Relaxed structures from a DFT study of interstitial F at the threading edge (a-type) dislocation in GaN (P63mc)

They can include metastable forms and reference structures, such as a clean host or a free molecule. Learned potentials proposed many of the starting structures, and made any amorphous part.

The defect in the dipole's cell (FGa340N340, charge -2, net moment 1 μB), relaxed in r2SCAN:
681
Lattice="27.1054 0 -0.0001 1.511 27.6512 -0.0001 0 0 10.3674" pbc="T T T"
Ga 19.521 1.535 0.002
Ga 16.194 1.599 0.003
Ga 22.856 1.591 0.003
Ga 12.821 1.77 0.004
Ga 26.248 1.758 0.004
Ga 2.557 1.947 0.005
Ga 9.426 1.956 0.005
Ga 5.996 2.134 0.002
Ga 17.885 4.283 0.002
Ga 21.16 4.272 0.001
Ga 14.598 4.379 0.001
Ga 24.46 4.35 0.001
Ga 0.708 4.513 -0.001
Ga 11.266 4.546 -0.001
Ga 4.121 4.742 0.006
Ga 7.867 4.759 0.007
Ga 19.523 7.011 0.001
Ga 22.716 7.034 0
Ga 16.338 7.071 0.001
Ga 25.906 7.146 -0.001
Ga 13.171 7.205 0
Ga 1.944 7.354 0.001
Ga 10.045 7.401 0.002
Ga 17.976 9.808 0.001
Ga 21.073 9.777 -0.001
Ga 14.912 9.938 0.003
Ga 24.162 9.854 0.001
Ga 27.193 10.043 0.003
Ga 11.898 10.128 0.005
Ga 3.011 10.375 0.001
Ga 8.97 10.414 0.002
Ga 13.502 12.893 0.001
Ga 1.443 13.056 0
Ga 10.528 13.12 0.005
Ga 4.452 13.264 0.004
Ga 7.515 13.284 0.006
Ga 12.076 15.86 0.004
Ga 2.899 15.972 0.004
Ga 9.045 16.011 0.008
Ga 5.971 16.053 0.007
Ga 13.676 18.604 0.003
Ga 1.294 18.685 0.003
Ga 10.61 18.747 0.008
Ga 4.39 18.796 0.007
Ga 7.506 18.816 0.009
Ga 2.708 21.501 0.004
Ga 12.284 21.459 0.004
Ga 5.907 21.567 0.006
Ga 9.101 21.551 0.006
Ga 21.033 23.639 0.015
Ga 17.503 23.892 0.004
Ga 24.572 23.915 0.005
Ga 14.117 24.093 0.003
Ga 27.976 24.12 0.003
Ga 10.794 24.242 0.004
Ga 4.212 24.26 0.004
Ga 7.506 24.299 0.005
Ga 19.348 26.464 0.001
Ga 22.718 26.467 0.001
Ga 15.935 26.66 0.005
Ga 26.148 26.668 0.006
Ga 2.452 26.857 0.005
Ga 12.546 26.851 0.005
Ga 5.839 27.009 0.004
Ga 9.173 27.007 0.004
N 19.58 18.078 1.85
F 21.025 20.722 1.792
N 17.977 9.811 1.946
N 21.077 9.776 1.944
N 14.906 9.946 1.95
N 24.169 9.855 1.945
N 27.211 10.048 1.946
N 3.036 10.374 1.929
N 8.943 10.415 1.931
N 5.989 10.649 1.908
N 19.525 12.557 1.929
N 22.573 12.579 1.929
N 16.499 12.694 1.938
N 25.585 12.768 1.936
N 13.506 12.908 1.946
N 1.438 13.062 1.939
N 10.531 13.13 1.944
N 4.44 13.29 1.935
N 7.527 13.31 1.937
N 21.037 15.291 1.899
N 18.038 15.414 1.915
N 24.029 15.461 1.914
N 15.073 15.677 1.939
N 26.982 15.778 1.936
N 12.08 15.874 1.946
N 2.893 15.986 1.942
N 9.055 16.027 1.947
N 5.973 16.065 1.946
N 22.476 18.104 1.851
N 16.671 18.436 1.929
N 25.383 18.498 1.928
N 13.66 18.622 1.946
N 1.308 18.698 1.944
N 18.446 21.158 1.909
N 23.608 21.186 1.908
N 15.381 21.329 1.938
N 26.69 21.375 1.937
N 19.522 1.52 1.968
N 16.193 1.582 1.97
N 22.858 1.57 1.969
N 26.255 1.735 1.969
N 12.815 1.752 1.969
N 2.565 1.925 1.972
N 9.418 1.938 1.972
N 5.996 2.104 1.979
N 17.884 4.272 1.964
N 21.163 4.259 1.963
N 24.47 4.334 1.965
N 14.59 4.368 1.966
N 0.73 4.5 1.968
N 11.243 4.538 1.969
N 4.169 4.716 1.977
N 7.818 4.734 1.978
N 19.524 7.005 1.956
N 22.731 7.027 1.956
N 16.325 7.069 1.958
N 25.952 7.142 1.958
N 13.123 7.207 1.961
N 2.092 7.361 1.957
N 9.894 7.412 1.959
N 5.212 7.798 1.958
N 6.781 7.808 1.958
N 11.878 10.139 1.95
N 4.396 18.804 1.95
N 7.51 18.823 1.952
N 10.608 18.759 1.951
N 2.735 21.504 1.952
N 12.258 21.466 1.953
N 5.915 21.566 1.956
N 9.096 21.552 1.957
N 21.032 23.622 1.99
N 17.469 23.889 1.968
N 24.604 23.908 1.968
N 14.096 24.085 1.963
N 27.998 24.107 1.962
N 4.22 24.246 1.964
N 10.787 24.232 1.964
N 7.507 24.289 1.965
N 19.346 26.447 1.974
N 22.72 26.448 1.974
N 15.925 26.643 1.969
N 26.158 26.646 1.969
N 2.46 26.835 1.967
N 12.539 26.833 1.968
N 5.838 26.989 1.971
N 9.174 26.988 1.971
Ga 17.852 0.65 2.595
Ga 21.192 0.65 2.595
Ga 14.47 0.824 2.597
Ga 24.588 0.824 2.597
Ga 0.893 1.014 2.599
Ga 11.081 1.014 2.599
Ga 4.311 1.187 2.596
Ga 7.679 1.187 2.596
Ga 16.221 3.427 2.596
Ga 19.521 3.366 2.596
Ga 22.828 3.414 2.596
Ga 12.884 3.589 2.598
Ga 26.183 3.568 2.597
Ga 2.483 3.761 2.602
Ga 9.5 3.777 2.602
Ga 5.996 3.979 2.603
Ga 17.911 6.115 2.596
Ga 21.134 6.101 2.595
Ga 14.69 6.212 2.596
Ga 24.37 6.174 2.595
Ga 0.525 6.335 2.596
Ga 11.452 6.377 2.596
Ga 3.816 6.537 2.598
Ga 8.177 6.558 2.6
Ga 19.521 8.847 2.595
Ga 16.405 8.913 2.597
Ga 22.647 8.869 2.595
Ga 25.754 8.981 2.598
Ga 13.326 9.053 2.6
Ga 1.699 9.187 2.601
Ga 10.293 9.245 2.603
Ga 4.611 9.555 2.597
Ga 7.378 9.57 2.597
Ga 17.981 11.65 2.591
Ga 21.057 11.613 2.588
Ga 24.129 11.694 2.591
Ga 14.945 11.794 2.595
Ga 27.151 11.895 2.594
Ga 11.947 11.994 2.597
Ga 3.006 12.197 2.597
Ga 8.973 12.238 2.599
Ga 5.988 12.405 2.599
Ga 19.513 14.384 2.578
Ga 22.573 14.406 2.578
Ga 16.496 14.535 2.588
Ga 25.584 14.607 2.587
Ga 13.522 14.762 2.593
Ga 1.439 14.898 2.593
Ga 10.528 14.965 2.598
Ga 4.448 15.096 2.6
Ga 7.507 15.116 2.601
Ga 21.036 17.094 2.56
Ga 18.047 17.237 2.574
Ga 24.02 17.283 2.574
Ga 15.117 17.53 2.589
Ga 26.948 17.62 2.59
Ga 12.102 17.714 2.597
Ga 2.872 17.811 2.597
Ga 5.956 17.887 2.6
Ga 9.047 17.852 2.6
Ga 19.577 19.806 2.616
Ga 22.484 19.832 2.619
Ga 16.845 20.28 2.6
Ga 25.218 20.336 2.599
Ga 1.187 20.526 2.593
Ga 13.787 20.458 2.593
Ga 4.337 20.632 2.596
Ga 10.66 20.591 2.596
Ga 7.503 20.653 2.597
Ga 19.113 22.87 2.597
Ga 22.953 22.894 2.596
Ga 15.721 23.129 2.588
Ga 26.361 23.17 2.589
Ga 2.588 23.326 2.592
Ga 12.408 23.291 2.592
Ga 5.873 23.397 2.595
Ga 9.135 23.383 2.595
Ga 21.032 25.502 2.593
Ga 17.588 25.708 2.595
Ga 24.485 25.724 2.596
Ga 14.191 25.908 2.595
Ga 27.902 25.927 2.596
Ga 4.177 26.08 2.595
Ga 7.506 26.128 2.595
Ga 10.828 26.068 2.595
N 19.66 19.797 4.421
N 22.412 19.826 4.425
N 17.914 6.119 4.549
N 21.128 6.106 4.549
N 14.713 6.211 4.549
N 24.346 6.178 4.548
N 0.446 6.326 4.545
N 11.535 6.364 4.547
N 3.562 6.495 4.527
N 8.438 6.515 4.528
N 19.517 8.837 4.539
N 16.405 8.899 4.541
N 22.642 8.858 4.538
N 13.34 9.033 4.542
N 25.74 8.966 4.538
N 1.664 9.164 4.536
N 10.333 9.22 4.539
N 4.54 9.538 4.508
N 7.453 9.554 4.51
N 17.969 11.626 4.53
N 21.056 11.591 4.527
N 24.139 11.67 4.529
N 14.931 11.767 4.536
N 27.165 11.869 4.534
N 11.939 11.969 4.54
N 3.007 12.187 4.528
N 8.978 12.228 4.531
N 5.99 12.367 4.519
N 19.5 14.349 4.509
N 22.588 14.372 4.509
N 16.47 14.499 4.524
N 25.612 14.572 4.523
N 13.503 14.734 4.537
N 1.457 14.88 4.532
N 10.515 14.948 4.538
N 4.46 15.075 4.533
N 7.5 15.095 4.535
N 21.038 17.044 4.468
N 18.019 17.191 4.495
N 24.051 17.239 4.495
N 15.1 17.503 4.532
N 26.966 17.6 4.529
N 12.089 17.697 4.542
N 2.885 17.797 4.539
N 9.038 17.839 4.543
N 5.958 17.877 4.542
N 16.849 20.271 4.539
N 25.218 20.333 4.538
N 1.197 20.524 4.544
N 13.778 20.452 4.546
N 4.341 20.633 4.548
N 10.652 20.588 4.549
N 7.501 20.653 4.549
N 17.847 0.681 4.563
N 21.196 0.683 4.563
N 14.467 0.856 4.561
N 24.591 0.861 4.56
N 0.895 1.048 4.562
N 11.079 1.044 4.562
N 4.316 1.223 4.567
N 7.673 1.221 4.567
N 16.22 3.446 4.558
N 19.52 3.385 4.557
N 22.827 3.436 4.557
N 12.89 3.606 4.559
N 26.177 3.591 4.558
N 2.471 3.778 4.566
N 9.512 3.79 4.566
N 5.997 4.04 4.579
N 19.145 22.935 4.561
N 22.927 22.962 4.56
N 15.722 23.155 4.557
N 26.36 23.201 4.556
N 2.591 23.348 4.556
N 12.404 23.308 4.557
N 5.874 23.412 4.556
N 9.133 23.397 4.556
N 21.033 25.547 4.572
N 17.585 25.747 4.563
N 24.489 25.767 4.562
N 14.186 25.942 4.56
N 27.906 25.966 4.559
N 4.183 26.112 4.561
N 10.822 26.096 4.561
N 7.506 26.151 4.56
Ga 4.885 7.717 5.093
Ga 7.111 7.731 5.095
Ga 19.599 18.112 5.145
Ga 22.458 18.139 5.146
Ga 19.521 1.535 5.186
Ga 16.194 1.599 5.186
Ga 22.856 1.591 5.186
Ga 12.821 1.771 5.188
Ga 26.248 1.759 5.188
Ga 2.558 1.947 5.189
Ga 9.426 1.957 5.189
Ga 5.996 2.135 5.186
Ga 17.885 4.283 5.185
Ga 21.16 4.272 5.185
Ga 24.46 4.35 5.184
Ga 14.598 4.379 5.185
Ga 0.708 4.513 5.183
Ga 11.266 4.546 5.183
Ga 4.122 4.742 5.19
Ga 7.867 4.759 5.191
Ga 19.523 7.01 5.185
Ga 22.716 7.034 5.184
Ga 16.339 7.071 5.185
Ga 25.906 7.146 5.183
Ga 13.171 7.205 5.184
Ga 1.944 7.353 5.185
Ga 10.045 7.401 5.186
Ga 17.977 9.808 5.185
Ga 21.073 9.777 5.183
Ga 14.912 9.937 5.187
Ga 24.161 9.853 5.185
Ga 27.194 10.042 5.187
Ga 11.898 10.128 5.189
Ga 3.011 10.375 5.184
Ga 8.97 10.414 5.186
Ga 5.99 10.574 5.175
Ga 19.521 12.554 5.178
Ga 22.576 12.577 5.178
Ga 16.492 12.684 5.182
Ga 25.592 12.758 5.182
Ga 13.502 12.893 5.185
Ga 1.443 13.056 5.184
Ga 10.527 13.12 5.189
Ga 4.452 13.264 5.188
Ga 7.515 13.283 5.19
Ga 21.038 15.292 5.161
Ga 18.034 15.41 5.173
Ga 24.035 15.458 5.173
Ga 15.073 15.662 5.178
Ga 26.985 15.768 5.178
Ga 12.075 15.859 5.188
Ga 2.899 15.971 5.188
Ga 9.045 16.011 5.192
Ga 5.971 16.052 5.191
Ga 16.703 18.423 5.161
Ga 25.354 18.488 5.16
Ga 13.672 18.606 5.186
Ga 1.297 18.686 5.186
Ga 10.608 18.747 5.192
Ga 4.391 18.796 5.191
Ga 7.506 18.816 5.192
Ga 18.615 21.087 5.164
Ga 23.452 21.121 5.165
Ga 15.42 21.314 5.195
Ga 26.655 21.365 5.195
Ga 2.722 21.504 5.19
Ga 12.27 21.461 5.191
Ga 5.911 21.568 5.191
Ga 9.097 21.552 5.191
Ga 21.034 23.63 5.187
Ga 17.498 23.891 5.187
Ga 24.577 23.916 5.187
Ga 14.112 24.098 5.187
Ga 27.982 24.126 5.187
Ga 10.792 24.244 5.188
Ga 4.214 24.262 5.188
Ga 7.506 24.301 5.189
Ga 19.348 26.462 5.185
Ga 22.719 26.465 5.185
Ga 15.934 26.661 5.189
Ga 26.149 26.669 5.189
Ga 2.454 26.86 5.189
Ga 12.544 26.853 5.189
Ga 5.839 27.011 5.188
Ga 9.172 27.008 5.188
N 17.884 4.271 7.148
N 21.163 4.258 7.147
N 24.47 4.333 7.149
N 14.59 4.367 7.15
N 19.524 7.005 7.14
N 22.731 7.027 7.14
N 16.325 7.068 7.142
N 25.952 7.142 7.142
N 13.123 7.207 7.144
N 2.092 7.361 7.141
N 9.894 7.412 7.143
N 5.212 7.798 7.141
N 6.781 7.808 7.143
N 17.977 9.811 7.13
N 21.077 9.777 7.128
N 14.905 9.945 7.134
N 24.169 9.855 7.129
N 27.212 10.048 7.13
N 11.878 10.139 7.134
N 3.036 10.373 7.113
N 8.943 10.415 7.115
N 5.989 10.649 7.091
N 19.524 12.557 7.114
N 22.574 12.58 7.113
N 16.498 12.694 7.123
N 25.586 12.767 7.121
N 13.505 12.908 7.13
N 1.439 13.062 7.123
N 10.531 13.13 7.128
N 4.44 13.29 7.119
N 7.527 13.31 7.121
N 21.036 15.29 7.083
N 18.036 15.417 7.105
N 24.032 15.463 7.104
N 15.072 15.677 7.123
N 26.984 15.779 7.12
N 12.079 15.875 7.13
N 2.894 15.987 7.126
N 9.055 16.028 7.131
N 5.973 16.065 7.13
N 19.565 18.094 7.053
N 22.492 18.116 7.053
N 16.669 18.436 7.106
N 25.386 18.497 7.105
N 13.661 18.622 7.129
N 1.308 18.698 7.127
N 4.396 18.804 7.134
N 7.51 18.823 7.136
N 10.609 18.759 7.135
N 18.517 21.15 7.094
N 23.537 21.176 7.095
N 15.415 21.318 7.14
N 26.656 21.363 7.139
N 2.724 21.501 7.14
N 12.269 21.463 7.14
N 5.913 21.565 7.142
N 9.098 21.551 7.142
N 14.101 24.081 7.147
N 27.993 24.103 7.147
N 4.218 24.245 7.148
N 10.789 24.23 7.148
N 7.507 24.288 7.149
N 19.522 1.52 7.152
N 16.194 1.581 7.153
N 22.857 1.569 7.153
N 26.255 1.734 7.152
N 12.815 1.751 7.153
N 2.565 1.925 7.156
N 9.418 1.938 7.156
N 5.996 2.103 7.163
N 0.73 4.5 7.152
N 11.244 4.538 7.153
N 4.169 4.716 7.161
N 7.818 4.734 7.162
N 21.032 23.61 7.166
N 17.475 23.886 7.152
N 24.599 23.905 7.152
N 19.347 26.444 7.158
N 22.719 26.445 7.157
N 15.926 26.642 7.153
N 26.157 26.645 7.153
N 2.459 26.833 7.152
N 12.54 26.831 7.152
N 5.837 26.988 7.155
N 9.175 26.987 7.155
Ga 21.036 17.111 7.717
Ga 19.897 19.94 7.667
Ga 22.16 19.962 7.665
Ga 17.852 0.649 7.778
Ga 21.192 0.649 7.778
Ga 14.471 0.823 7.781
Ga 24.588 0.823 7.781
Ga 0.892 1.013 7.783
Ga 11.082 1.013 7.783
Ga 4.31 1.186 7.78
Ga 7.679 1.187 7.78
Ga 16.222 3.427 7.78
Ga 19.521 3.365 7.779
Ga 22.828 3.413 7.779
Ga 12.884 3.588 7.781
Ga 26.183 3.568 7.781
Ga 2.482 3.761 7.786
Ga 9.5 3.777 7.786
Ga 5.995 3.978 7.787
Ga 17.911 6.115 7.779
Ga 21.134 6.101 7.779
Ga 14.69 6.211 7.78
Ga 24.37 6.174 7.779
Ga 0.525 6.335 7.779
Ga 11.452 6.377 7.78
Ga 3.817 6.537 7.782
Ga 8.177 6.557 7.783
Ga 19.521 8.847 7.778
Ga 16.405 8.913 7.781
Ga 22.647 8.869 7.778
Ga 25.754 8.981 7.781
Ga 13.326 9.052 7.784
Ga 1.699 9.187 7.785
Ga 10.293 9.245 7.786
Ga 4.611 9.554 7.78
Ga 7.378 9.57 7.781
Ga 21.057 11.614 7.771
Ga 17.981 11.65 7.774
Ga 24.129 11.694 7.774
Ga 14.945 11.794 7.779
Ga 27.151 11.895 7.778
Ga 11.947 11.994 7.781
Ga 3.006 12.197 7.78
Ga 8.973 12.238 7.783
Ga 5.988 12.405 7.783
Ga 19.513 14.389 7.759
Ga 22.573 14.411 7.759
Ga 16.496 14.537 7.77
Ga 25.584 14.609 7.769
Ga 13.522 14.763 7.776
Ga 1.439 14.899 7.776
Ga 10.528 14.965 7.782
Ga 4.448 15.096 7.783
Ga 7.507 15.116 7.785
Ga 18.055 17.258 7.751
Ga 24.013 17.304 7.751
Ga 15.121 17.533 7.768
Ga 26.944 17.623 7.768
Ga 12.104 17.716 7.78
Ga 2.871 17.812 7.78
Ga 5.956 17.888 7.783
Ga 9.047 17.853 7.783
Ga 16.925 20.265 7.766
Ga 25.139 20.319 7.766
Ga 1.166 20.523 7.777
Ga 13.809 20.456 7.777
Ga 4.331 20.632 7.78
Ga 10.666 20.59 7.78
Ga 7.503 20.653 7.781
Ga 19.125 22.871 7.776
Ga 22.942 22.895 7.776
Ga 15.73 23.123 7.773
Ga 26.352 23.164 7.773
Ga 2.585 23.324 7.776
Ga 12.411 23.289 7.776
Ga 5.872 23.396 7.779
Ga 9.136 23.383 7.779
Ga 21.032 25.499 7.774
Ga 17.589 25.706 7.778
Ga 24.484 25.721 7.779
Ga 14.193 25.905 7.779
Ga 27.9 25.924 7.78
Ga 4.176 26.079 7.779
Ga 7.506 26.127 7.779
Ga 10.829 26.066 7.779
N 21.038 17.033 9.641
N 19.753 19.814 9.595
N 22.313 19.84 9.594
N 17.847 0.682 9.747
N 21.196 0.684 9.747
N 14.467 0.855 9.744
N 24.591 0.86 9.744
N 0.894 1.046 9.746
N 11.08 1.042 9.746
N 16.22 3.446 9.741
N 19.52 3.385 9.741
N 22.827 3.436 9.741
N 12.89 3.606 9.742
N 26.177 3.59 9.741
N 2.471 3.777 9.749
N 17.914 6.119 9.733
N 21.128 6.106 9.732
N 14.713 6.211 9.733
N 24.346 6.178 9.732
N 0.446 6.326 9.729
N 11.535 6.364 9.731
N 3.562 6.495 9.71
N 8.439 6.515 9.712
N 19.517 8.837 9.723
N 16.405 8.899 9.725
N 22.642 8.858 9.722
N 13.34 9.034 9.725
N 25.74 8.966 9.722
N 1.664 9.165 9.72
N 10.333 9.22 9.723
N 4.54 9.538 9.692
N 7.453 9.554 9.693
N 17.969 11.626 9.714
N 21.056 11.591 9.711
N 24.139 11.67 9.713
N 14.932 11.769 9.72
N 27.164 11.871 9.718
N 11.939 11.97 9.724
N 3.007 12.188 9.712
N 8.978 12.229 9.715
N 5.99 12.367 9.702
N 19.5 14.349 9.693
N 22.588 14.371 9.692
N 16.473 14.504 9.708
N 25.609 14.577 9.707
N 13.504 14.735 9.721
N 1.456 14.88 9.715
N 10.515 14.949 9.722
N 4.46 15.075 9.717
N 7.5 15.096 9.719
N 18.027 17.205 9.681
N 24.043 17.254 9.682
N 15.105 17.505 9.715
N 26.961 17.601 9.712
N 12.092 17.698 9.725
N 2.882 17.798 9.722
N 9.039 17.84 9.727
N 5.957 17.877 9.726
N 16.921 20.258 9.714
N 25.145 20.318 9.713
N 13.804 20.449 9.73
N 1.171 20.521 9.728
N 4.333 20.632 9.732
N 10.661 20.587 9.733
N 7.501 20.653 9.733
N 19.155 22.936 9.749
N 22.915 22.962 9.748
N 15.733 23.15 9.741
N 26.349 23.195 9.74
N 2.586 23.345 9.739
N 12.409 23.306 9.74
N 5.872 23.411 9.739
N 9.134 23.396 9.74
N 17.587 25.746 9.746
N 24.486 25.766 9.745
N 14.189 25.938 9.743
N 27.903 25.962 9.743
N 4.182 26.11 9.744
N 7.506 26.15 9.744
N 10.823 26.094 9.745
N 4.316 1.222 9.751
N 7.673 1.22 9.751
N 9.512 3.789 9.75
N 5.997 4.039 9.762
N 21.033 25.549 9.753
Ga 4.885 7.717 10.277
Ga 7.11 7.731 10.277
Ga 21.038 15.287 10.342
Ga 18.038 15.413 10.349
Ga 24.032 15.461 10.349
Ga 19.61 18.104 10.298
Ga 22.448 18.13 10.299
Ga 5.99 10.574 10.358
Ga 19.521 12.554 10.361
Ga 22.577 12.576 10.361
Ga 16.493 12.686 10.365
Ga 25.591 12.761 10.365
Ga 15.073 15.662 10.362
Ga 26.985 15.768 10.361
Ga 16.703 18.418 10.351
Ga 25.354 18.483 10.352
Ga 18.658 21.094 10.356
Ga 23.405 21.124 10.354
Ga 15.458 21.303 10.361
Ga 26.616 21.354 10.36
